Relaxed point defects in Pt3Cu7 (C2/m)

Each is one defect in a periodic cell, named by the atoms that it adds and removes. Nearby atoms may have rearranged, and its site needn't be the most stable one. Unless it was free, the lattice is the bulk crystal's, which may come from another functional.

One Pt vacancy (Cu42Pt17), relaxed in r2SCAN:
59
Lattice="5.5008 -5.6345 5.0377 11.0016 0 10.0754 -2.3564 0 10.1521" pbc="T T T"
Pt 0 0 0.02
Cu -0.516 0 2.558
Cu 2.924 -1.813 4.502
Pt 5.49 -1.874 5.039
Pt -1.163 0 5.065
Cu 1.386 0 5.496
Cu 3.952 -3.756 6.04
Cu 3.938 0 6.021
Cu 6.478 -3.803 6.602
Cu 6.463 0 6.583
Pt 2.413 -1.866 7.02
Cu 4.913 -1.888 7.577
Pt 7.41 -1.917 8.106
Pt 0.723 0 8.135
Cu 3.37 -3.754 8.577
Cu 3.365 0 8.574
Cu 5.892 -3.781 9.106
Cu 5.892 0 9.11
Cu 8.425 -3.822 9.54
Cu 1.77 -1.867 9.616
Cu 8.446 0 9.569
Pt 10.991 -3.76 10.077
Pt 4.32 -1.869 10.114
Cu 6.877 -1.885 10.606
Cu 0.176 0 10.671
Cu 2.753 -3.746 11.115
Cu 9.452 -1.878 11.078
Cu 2.757 0 11.119
Cu 5.279 -3.756 11.638
Cu 11.979 -1.831 11.64
Cu 5.294 0 11.649
Pt 7.914 -3.768 12.058
Pt 1.202 -1.828 12.136
Pt 7.928 0 12.08
Cu 10.414 -3.746 12.615
Cu 3.725 -1.871 12.656
Pt 12.911 -3.717 13.144
Pt 6.235 -1.884 13.185
Cu 8.871 -1.881 13.614
Cu 2.174 -3.746 13.658
Cu 2.157 0 13.659
Cu 11.393 -1.854 14.144
Cu 4.695 -3.759 14.199
Cu 4.706 0 14.199
Cu 7.271 -3.768 14.654
Cu 7.279 0 14.658
Pt 9.821 -3.765 15.152
Cu 12.378 -3.749 15.643
Cu 5.687 -1.895 15.692
Cu 8.254 -1.889 16.152
Cu 10.78 -1.878 16.676
Pt 6.703 -3.807 17.174
Pt 6.728 0 17.163
Cu 9.226 -3.763 17.693
Cu 9.224 0 17.686
Pt 11.736 -3.751 18.223
Cu 7.675 -1.889 18.696
Cu 10.195 -1.875 19.237
Cu 11.188 -3.74 20.73
